Relaxed structures: I4/mmm TiAl3(101) on Immm Sr2PdO3(001)

5 cells of TiAl3(101) on 6 of Sr2PdO3(001), with [1-3-1] along [100]; the film is strained by −0.8% and −4.8% in the plane and +1.7% along its normal. The learned potential PET-MAD placed the film on the substrate, for up to three pairs of terminations. DFT then relaxed up to 6 Å on each side of the interface, with the rest of the substrate held and the rest of the film rigid, and the same atoms of each slab alone.

The interface (60 Al, 72 O, 24 Pd, 48 Sr and 20 Ti atoms), relaxed in r2SCAN+rVV10:
224
Lattice="7.0367 0 0 0 11.9773 0 0 0 51.84" pbc="T T F"
O 1.761 1.996 6.644
O 5.279 1.996 6.644
O 1.761 5.989 6.644
O 5.279 5.989 6.644
O 1.761 9.981 6.644
O 5.279 9.981 6.644
Sr 3.515 3.991 6.783
Sr 7.034 3.991 6.783
Sr 3.515 7.983 6.783
Sr 7.034 7.983 6.783
Sr 3.515 11.976 6.783
Sr 7.034 11.976 6.783
O 1.753 -0.001 8.6
O 5.271 -0.001 8.6
O 1.753 3.991 8.6
O 5.271 3.991 8.6
O 1.753 7.984 8.6
O 5.271 7.984 8.6
Pd 1.761 1.994 8.682
Pd 5.28 1.994 8.682
Pd 1.761 5.987 8.682
Pd 5.28 5.987 8.682
Pd 1.761 9.979 8.682
Pd 5.28 9.979 8.682
Sr 3.516 0 10.546
Sr 7.034 0 10.546
Sr 3.516 3.992 10.546
Sr 7.034 3.992 10.546
Sr 3.516 7.984 10.546
Sr 7.034 7.984 10.546
O 1.76 1.995 10.73
O 5.279 1.995 10.73
O 1.76 5.987 10.73
O 5.279 5.987 10.73
O 1.76 9.98 10.73
O 5.279 9.98 10.73
O 0 0 13.01
O 3.518 0 13.01
O 0 3.992 13.01
O 3.518 3.992 13.01
O 0 7.985 13.01
O 3.518 7.985 13.01
Sr 1.759 1.996 13.18
Sr 5.277 1.996 13.18
Sr 1.759 5.989 13.18
Sr 5.277 5.989 13.18
Sr 1.759 9.981 13.18
Sr 5.277 9.981 13.18
Pd 0 0 15.059
Pd 3.518 0 15.059
O 0 1.996 15.059
O 3.518 1.996 15.059
Pd 0 3.992 15.059
Pd 3.518 3.992 15.059
O 0 5.989 15.059
O 3.518 5.989 15.059
Pd 0 7.985 15.059
Pd 3.518 7.985 15.059
O 0 9.981 15.059
O 3.518 9.981 15.059
Sr 1.759 1.996 16.938
Sr 5.277 1.996 16.938
Sr 1.759 5.989 16.938
Sr 5.277 5.989 16.938
Sr 1.759 9.981 16.938
Sr 5.277 9.981 16.938
O 0 0 17.108
O 3.518 0 17.108
O 0 3.992 17.108
O 3.518 3.992 17.108
O 0 7.985 17.108
O 3.518 7.985 17.108
O 1.759 1.996 19.399
O 5.277 1.996 19.399
O 1.759 5.989 19.399
O 5.277 5.989 19.399
O 1.759 9.981 19.399
O 5.277 9.981 19.399
Sr 0 0 19.569
Sr 3.518 0 19.569
Sr 0 3.993 19.569
Sr 3.518 3.993 19.569
Sr 0 7.985 19.569
Sr 3.518 7.985 19.569
O 1.759 0 21.448
O 5.277 0 21.448
Pd 1.759 1.996 21.448
Pd 5.277 1.996 21.448
O 1.759 3.992 21.448
O 5.277 3.992 21.448
Pd 1.759 5.989 21.448
Pd 5.277 5.989 21.448
O 1.759 7.985 21.448
O 5.277 7.985 21.448
Pd 1.759 9.981 21.448
Pd 5.277 9.981 21.448
Sr 0 0 23.328
Sr 3.518 0 23.328
Sr 0 3.992 23.328
Sr 3.518 3.992 23.328
Sr 0 7.985 23.328
Sr 3.518 7.985 23.328
O 1.759 1.996 23.497
O 5.277 1.996 23.497
O 1.759 5.989 23.497
O 5.277 5.989 23.497
O 1.759 9.981 23.497
O 5.277 9.981 23.497
O 3.509 0.01 25.763
O 7.02 0.007 25.767
O 3.524 4.025 25.764
O 7.03 4.027 25.811
O 0.018 7.931 25.801
O 3.541 7.968 25.783
Sr 1.672 2.012 25.949
Sr 5.209 2 25.938
Sr 1.821 9.966 25.937
Sr 5.339 9.983 25.943
Sr 1.769 5.994 25.997
Sr 5.3 5.983 25.966
Pd 3.462 0.037 27.83
Pd 3.426 4.024 27.799
Pd 3.626 8.007 27.846
O 0.157 9.947 27.824
O 3.653 10.015 27.838
Pd 0.037 11.938 27.83
O 3.264 2.035 27.874
O 6.893 1.967 27.859
Pd 6.92 3.978 27.9
Pd 0.043 7.962 27.894
O 0.156 5.961 28.049
O 3.567 6.009 27.987
Sr 5.121 1.918 29.512
Sr 1.925 9.933 29.59
Sr 5.395 10.032 29.586
Sr 1.54 1.955 29.694
Sr 5.364 6.057 29.658
Sr 1.827 6.181 29.831
O 3.245 3.989 29.883
O 3.46 0.143 30.123
O 6.594 3.833 30.144
O 3.772 8.095 30.089
O 0.143 11.771 30.057
O 0.121 8.066 30.209
Al 3.424 3.908 31.574
Al 0.219 11.346 31.798
Al 3.534 0.339 31.92
Al 6.273 3.791 31.907
Al 4.082 8.234 31.86
Al 0.025 8.246 32.064
Al 5.815 1.082 33.027
Al 4.418 5.82 33.006
Al 2.611 10.221 32.994
Al 1.462 3.233 33.112
Ti 5.352 10.246 33.533
Ti 4.086 2.969 33.766
Ti 7.012 5.572 33.796
Ti 2.371 7.68 33.814
Ti 1.279 0.612 33.87
Al 5.299 7.622 34.595
Al 3.8 0.284 34.706
Al 2.449 5.079 34.73
Al 0.813 9.822 34.707
Al 6.636 2.74 34.799
Al 5.02 4.861 35.546
Al 3.53 9.581 35.509
Al 2.195 2.397 35.619
Al 6.35 11.96 35.565
Al 0.733 7.183 35.717
Al 4.739 2.111 36.501
Al 0.538 4.514 36.525
Al 3.353 6.932 36.464
Al 6.09 9.312 36.52
Al 1.89 11.675 36.464
Ti 0.268 1.808 37.376
Ti 3.104 4.226 37.371
Ti 5.883 6.611 37.394
Ti 1.667 9.008 37.372
Ti 4.468 11.392 37.372
Al 2.833 1.518 38.27
Al 5.648 3.913 38.27
Al 1.426 6.309 38.27
Al 4.241 8.704 38.27
Al 0.019 11.1 38.27
Al 5.422 1.217 39.165
Al 1.2 3.613 39.165
Al 4.015 6.008 39.165
Al 6.829 8.404 39.165
Al 2.607 10.799 39.165
Al 0.97 0.921 40.054
Al 3.785 3.317 40.054
Al 6.599 5.712 40.054
Al 2.377 8.108 40.054
Al 5.192 10.503 40.054
Ti 3.535 0.624 40.917
Ti 6.349 3.02 40.917
Ti 2.127 5.415 40.917
Ti 4.942 7.811 40.917
Ti 0.72 10.206 40.917
Al 6.105 0.322 41.811
Al 1.883 2.718 41.811
Al 4.698 5.113 41.811
Al 0.476 7.509 41.811
Al 3.29 9.904 41.811
Al 1.658 0.017 42.698
Al 4.473 2.413 42.698
Al 0.251 4.808 42.698
Al 3.066 7.204 42.698
Al 5.88 9.599 42.698
Al 0.017 2.126 43.608
Al 2.832 4.521 43.608
Al 5.647 6.916 43.608
Al 1.425 9.312 43.608
Al 4.239 11.707 43.608
Ti 2.573 1.823 44.49
Ti 5.388 4.219 44.49
Ti 1.166 6.614 44.49
Ti 3.981 9.01 44.49
Ti 6.795 11.405 44.49
Al 5.138 1.585 45.325
Al 0.916 3.981 45.325
Al 3.73 6.376 45.325
Al 6.545 8.772 45.325
Al 2.323 11.167 45.325

The strained slab of I4/mmm TiAl3(101) alone (60 Al and 20 Ti atoms), relaxed in r2SCAN+rVV10:
80
Lattice="7.0367 0 0 0 11.9773 0 0 0 26.88" pbc="T T F"
Al 3.288 0.955 6.845
Al 6.102 3.35 6.845
Al 1.88 5.746 6.845
Al 4.695 8.141 6.845
Al 0.473 10.537 6.845
Al 5.75 0.847 7.584
Al 1.528 3.243 7.584
Al 4.342 5.638 7.584
Al 0.12 8.034 7.584
Al 2.935 10.429 7.584
Ti 1.218 0.614 8.476
Ti 4.033 3.009 8.476
Ti 6.848 5.404 8.476
Ti 2.626 7.8 8.476
Ti 5.441 10.195 8.476
Al 3.797 0.308 9.399
Al 6.611 2.704 9.399
Al 2.389 5.099 9.399
Al 5.204 7.495 9.399
Al 0.982 9.89 9.399
Al 6.377 0.015 10.263
Al 2.155 2.411 10.263
Al 4.97 4.806 10.263
Al 0.748 7.202 10.263
Al 3.562 9.597 10.263
Al 4.722 2.128 11.161
Al 0.5 4.523 11.161
Al 3.315 6.919 11.161
Al 6.129 9.314 11.161
Al 1.907 11.71 11.161
Ti 0.26 1.826 12.046
Ti 3.075 4.221 12.046
Ti 5.89 6.617 12.046
Ti 1.668 9.012 12.046
Ti 4.482 11.408 12.046
Al 2.829 1.525 12.937
Al 5.644 3.921 12.937
Al 1.422 6.316 12.937
Al 4.237 8.712 12.937
Al 0.015 11.107 12.937
Al 5.418 1.225 13.832
Al 1.196 3.62 13.832
Al 4.011 6.016 13.832
Al 6.825 8.411 13.832
Al 2.603 10.807 13.832
Al 0.966 0.929 14.721
Al 3.78 3.324 14.721
Al 6.595 5.72 14.721
Al 2.373 8.115 14.721
Al 5.188 10.511 14.721
Ti 3.53 0.632 15.584
Ti 6.345 3.027 15.584
Ti 2.123 5.423 15.584
Ti 4.938 7.818 15.584
Ti 0.716 10.213 15.584
Al 6.101 0.33 16.478
Al 1.879 2.725 16.478
Al 4.694 5.12 16.478
Al 0.471 7.516 16.478
Al 3.286 9.911 16.478
Al 1.654 0.024 17.365
Al 4.469 2.42 17.365
Al 0.247 4.815 17.365
Al 3.061 7.211 17.365
Al 5.876 9.606 17.365
Al 0.013 2.133 18.274
Al 2.828 4.528 18.274
Al 5.643 6.924 18.274
Al 1.421 9.319 18.274
Al 4.235 11.715 18.274
Ti 2.569 1.831 19.157
Ti 5.384 4.226 19.157
Ti 1.162 6.622 19.157
Ti 3.977 9.017 19.157
Ti 6.791 11.413 19.157
Al 5.133 1.593 19.992
Al 0.911 3.988 19.992
Al 3.726 6.384 19.992
Al 6.541 8.779 19.992
Al 2.319 11.175 19.992

The interface (60 Al, 72 O, 24 Pd, 48 Sr and 20 Ti atoms), relaxed in r2SCAN+rVV10:
224
Lattice="7.0367 0 0 0 11.9773 0 0 0 51.84" pbc="T T F"
O 1.761 1.996 6.565
O 5.279 1.996 6.565
O 1.761 5.989 6.565
O 5.279 5.989 6.565
O 1.761 9.981 6.565
O 5.279 9.981 6.565
Sr 3.515 3.991 6.704
Sr 7.034 3.991 6.704
Sr 3.515 7.983 6.704
Sr 7.034 7.983 6.704
Sr 3.515 11.976 6.704
Sr 7.034 11.976 6.704
O 1.753 -0.001 8.521
O 5.271 -0.001 8.521
O 1.753 3.991 8.521
O 5.271 3.991 8.521
O 1.753 7.984 8.521
O 5.271 7.984 8.521
Pd 1.761 1.994 8.603
Pd 5.28 1.994 8.603
Pd 1.761 5.987 8.603
Pd 5.28 5.987 8.603
Pd 1.761 9.979 8.603
Pd 5.28 9.979 8.603
Sr 3.516 0 10.467
Sr 7.034 0 10.467
Sr 3.516 3.992 10.467
Sr 7.034 3.992 10.467
Sr 3.516 7.984 10.467
Sr 7.034 7.984 10.467
O 1.76 1.995 10.651
O 5.279 1.995 10.651
O 1.76 5.987 10.651
O 5.279 5.987 10.651
O 1.76 9.98 10.651
O 5.279 9.98 10.651
O 0 0 12.931
O 3.518 0 12.931
O 0 3.992 12.931
O 3.518 3.992 12.931
O 0 7.985 12.931
O 3.518 7.985 12.931
Sr 1.759 1.996 13.1
Sr 5.277 1.996 13.1
Sr 1.759 5.989 13.1
Sr 5.277 5.989 13.1
Sr 1.759 9.981 13.1
Sr 5.277 9.981 13.1
Pd 0 0 14.98
Pd 3.518 0 14.98
O 0 1.996 14.98
O 3.518 1.996 14.98
Pd 0 3.992 14.98
Pd 3.518 3.992 14.98
O 0 5.989 14.98
O 3.518 5.989 14.98
Pd 0 7.985 14.98
Pd 3.518 7.985 14.98
O 0 9.981 14.98
O 3.518 9.981 14.98
Sr 1.759 1.996 16.859
Sr 5.277 1.996 16.859
Sr 1.759 5.989 16.859
Sr 5.277 5.989 16.859
Sr 1.759 9.981 16.859
Sr 5.277 9.981 16.859
O 0 0 17.029
O 3.518 0 17.029
O 0 3.992 17.029
O 3.518 3.992 17.029
O 0 7.985 17.029
O 3.518 7.985 17.029
O 1.759 1.996 19.32
O 5.277 1.996 19.32
O 1.759 5.989 19.32
O 5.277 5.989 19.32
O 1.759 9.981 19.32
O 5.277 9.981 19.32
Sr 0 0 19.49
Sr 3.518 0 19.49
Sr 0 3.993 19.49
Sr 3.518 3.993 19.49
Sr 0 7.985 19.49
Sr 3.518 7.985 19.49
O 1.759 0 21.369
O 5.277 0 21.369
Pd 1.759 1.996 21.369
Pd 5.277 1.996 21.369
O 1.759 3.992 21.369
O 5.277 3.992 21.369
Pd 1.759 5.989 21.369
Pd 5.277 5.989 21.369
O 1.759 7.985 21.369
O 5.277 7.985 21.369
Pd 1.759 9.981 21.369
Pd 5.277 9.981 21.369
Sr 0 0 23.249
Sr 3.518 0 23.249
Sr 0 3.992 23.249
Sr 3.518 3.992 23.249
Sr 0 7.985 23.249
Sr 3.518 7.985 23.249
O 1.759 1.996 23.418
O 5.277 1.996 23.418
O 1.759 5.989 23.418
O 5.277 5.989 23.418
O 1.759 9.981 23.418
O 5.277 9.981 23.418
O 7.022 0.086 25.64
O 3.514 4.037 25.637
O 3.534 7.974 25.604
O 3.483 0.07 25.792
O 7.03 4.094 25.782
O 0.017 7.936 25.756
Sr 1.749 9.977 25.849
Sr 1.708 2.089 25.891
Sr 5.172 2.096 25.88
Sr 1.861 6.001 25.91
Sr 5.239 6.013 25.894
Sr 5.205 9.94 25.868
Pd 6.973 0.079 27.665
O 6.941 10.044 27.682
Pd 3.429 0.035 27.831
O 6.781 2.089 27.83
Pd 0.041 4.085 27.818
Pd 0.137 8.04 27.793
O 3.441 10.028 27.761
O 3.23 2.031 27.93
Pd 3.451 8.013 27.906
Pd 3.539 4.042 27.982
O 0.445 6.059 28.025
O 3.744 6.029 28.183
Sr 5.268 10.066 29.54
Sr 1.61 10.208 29.545
Sr 5.084 1.862 29.575
Sr 5.591 6.263 29.556
O 6.898 0.028 29.7
Sr 1.539 1.927 29.689
Sr 2.011 6.02 29.919
O 0.117 4.081 29.972
O 0.064 8.311 30.12
O 3.41 11.866 30.14
O 3.865 7.272 31.374
Al 6.559 4.016 31.635
O 2.879 2.484 31.821
Al 0.275 8.386 31.94
Al 3.574 11.443 31.919
Al 6.215 1.522 32.498
Al 4.806 6.147 32.473
Ti 3.206 8.36 32.755
Ti 4.091 3.434 32.913
Ti 1.852 1.552 33.106
Ti 5.915 10.86 33.177
Ti 0.289 6.039 33.327
Al 1.52 10.623 33.61
Al 4.284 0.878 34.148
Al 0.151 3.426 34.127
Al 2.822 5.657 34.133
Al 5.709 8.146 34.057
Al 1.3 7.944 34.834
Al 6.926 0.667 34.931
Al 3.996 10.161 34.86
Al 5.415 5.365 34.996
Al 2.677 3.045 35.107
Al 6.681 9.996 35.749
Al 2.38 0.32 35.845
Al 3.82 7.531 35.83
Al 5.238 2.729 35.87
Al 0.991 5.2 35.904
Ti 4.979 0.05 36.686
Ti 6.41 7.273 36.686
Ti 2.164 9.658 36.73
Ti 0.746 2.465 36.761
Ti 3.57 4.872 36.787
Al 3.328 2.147 37.639
Al 6.138 4.564 37.64
Al 1.931 6.985 37.623
Al 4.751 9.357 37.583
Al 0.506 11.734 37.617
Al 5.906 1.874 38.517
Al 1.684 4.27 38.517
Al 4.499 6.665 38.517
Al 0.277 9.061 38.517
Al 3.092 11.456 38.517
Al 1.454 1.578 39.406
Al 4.269 3.974 39.406
Al 0.047 6.369 39.406
Al 2.861 8.765 39.406
Al 5.676 11.16 39.406
Ti 4.028 1.277 40.289
Ti 6.843 3.672 40.289
Ti 2.621 6.068 40.289
Ti 5.436 8.463 40.289
Ti 1.214 10.859 40.289
Al 6.595 0.979 41.163
Al 2.373 3.374 41.163
Al 5.188 5.77 41.163
Al 0.966 8.165 41.163
Al 3.78 10.561 41.163
Al 2.14 0.685 42.043
Al 4.955 3.081 42.043
Al 0.733 5.476 42.043
Al 3.548 7.872 42.043
Al 6.362 10.267 42.043
Al 4.712 0.399 42.922
Al 0.489 2.794 42.922
Al 3.304 5.19 42.922
Al 6.119 7.585 42.922
Al 1.897 9.981 42.922
Ti 0.253 0.099 43.814
Ti 3.068 2.494 43.814
Ti 5.883 4.89 43.814
Ti 1.661 7.285 43.814
Ti 4.475 9.681 43.814
Al 5.572 2.254 44.707
Al 1.35 4.649 44.707
Al 4.165 7.045 44.707
Al 6.979 9.44 44.707
Al 2.757 11.836 44.707
Al 1.022 2.115 45.463
Al 3.836 4.51 45.463
Al 6.651 6.906 45.463
Al 2.429 9.301 45.463
Al 5.244 11.697 45.463

The strained slab of I4/mmm TiAl3(101) alone (60 Al and 20 Ti atoms), relaxed in r2SCAN+rVV10:
80
Lattice="7.0367 0 0 0 11.9773 0 0 0 26.88" pbc="T T F"
Al 6.024 1.706 6.84
Al 1.802 4.101 6.84
Al 4.617 6.497 6.84
Al 0.395 8.892 6.84
Al 3.21 11.288 6.84
Ti 1.571 1.46 7.633
Ti 4.386 3.855 7.633
Ti 0.164 6.251 7.633
Ti 2.978 8.646 7.633
Ti 5.793 11.042 7.633
Al 4.14 1.123 8.573
Al 6.955 3.518 8.573
Al 2.733 5.914 8.573
Al 5.547 8.309 8.573
Al 1.325 10.705 8.573
Al 6.726 0.842 9.453
Al 2.504 3.237 9.453
Al 5.319 5.633 9.453
Al 1.097 8.028 9.453
Al 3.911 10.424 9.453
Al 2.268 0.539 10.366
Al 5.083 2.934 10.366
Al 0.861 5.33 10.366
Al 3.675 7.725 10.366
Al 6.49 10.121 10.366
Ti 4.846 0.239 11.26
Ti 0.624 2.635 11.26
Ti 3.439 5.03 11.26
Ti 6.254 7.426 11.26
Ti 2.031 9.821 11.26
Al 3.194 2.332 12.149
Al 6.009 4.727 12.149
Al 1.787 7.123 12.149
Al 4.602 9.518 12.149
Al 0.38 11.914 12.149
Al 5.77 2.038 13.043
Al 1.548 4.434 13.043
Al 4.362 6.829 13.043
Al 0.14 9.225 13.043
Al 2.955 11.62 13.043
Al 1.317 1.742 13.932
Al 4.132 4.138 13.932
Al 6.947 6.534 13.932
Al 2.725 8.929 13.932
Al 5.54 11.324 13.932
Ti 3.892 1.441 14.815
Ti 6.706 3.837 14.815
Ti 2.484 6.232 14.815
Ti 5.299 8.628 14.815
Ti 1.077 11.023 14.815
Al 6.458 1.143 15.689
Al 2.236 3.539 15.689
Al 5.051 5.934 15.689
Al 0.829 8.33 15.689
Al 3.644 10.725 15.689
Al 2.004 0.85 16.569
Al 4.818 3.245 16.569
Al 0.596 5.641 16.569
Al 3.411 8.036 16.569
Al 6.226 10.431 16.569
Al 4.575 0.563 17.448
Al 0.353 2.958 17.448
Al 3.167 5.354 17.448
Al 5.982 7.749 17.448
Al 1.76 10.145 17.448
Ti 0.117 0.263 18.34
Ti 2.931 2.659 18.34
Ti 5.746 5.054 18.34
Ti 1.524 7.45 18.34
Ti 4.339 9.845 18.34
Al 2.621 0.022 19.233
Al 5.436 2.418 19.233
Al 1.213 4.814 19.233
Al 4.028 7.209 19.233
Al 6.843 9.604 19.233
Al 0.885 2.279 19.989
Al 3.7 4.674 19.989
Al 6.514 7.07 19.989
Al 2.292 9.465 19.989
Al 5.107 11.861 19.989
